Relaxed structures from a DFT study of the gas-phase reaction WCl5 + cyclo[CH2SiH2CH2SiH2] → W(CH2SiH2CH2SiH2Cl)Cl4; second reactant: a molecular model of a carbosilane ring of two Si, surface modeled: a low-k organosilicate

They can include metastable forms and fragments. Learned potentials proposed many of the starting structures.

A free molecule (2 C, 5 Cl, 8 H, 2 Si and 1 W atoms, doublet), relaxed in ωB97X-D3(BJ):
18
pbc="F F F"
W -0.009 2.131 1.118
C -0.144 1.324 -0.745
H 0.154 2.042 -1.525
H -1.146 0.912 -0.945
Si 1.062 -0.141 -0.902
H 2.436 0.335 -0.612
H 0.978 -0.551 -2.328
C 0.57 -1.563 0.191
H 1.297 -2.379 0.046
H 0.614 -1.262 1.247
Si -1.123 -2.242 -0.18
H -2.041 -1.224 -0.737
H -1.738 -2.89 0.998
Cl -0.914 -3.677 -1.65
Cl 1.562 3.606 0.32
Cl -1.477 3.797 1.411
Cl 1.52 1.18 2.459
Cl -1.602 0.601 1.832

The reactants' complex (2 C, 5 Cl, 8 H, 2 Si and 1 W atoms, doublet), relaxed in ωB97X-D3(BJ):
18
pbc="F F F"
W -1.346 1.128 1.824
Cl -1.59 -1.04 2.439
Cl -1.328 2.172 3.807
Cl -3.631 1.326 1.64
Cl -1.085 2.862 0.389
Cl 0.967 0.851 1.868
C 0.844 0.622 -1.577
H 1.082 1.507 -0.972
H 0.762 0.911 -2.633
Si 1.961 -0.862 -1.164
H 2.434 -1.564 -2.386
H 3.112 -0.549 -0.285
C 0.534 -1.788 -0.312
H 0.286 -2.788 -0.691
H 0.652 -1.828 0.779
Si -0.561 -0.41 -0.921
H -1.599 -0.795 -1.91
H -1.493 0.246 0.104
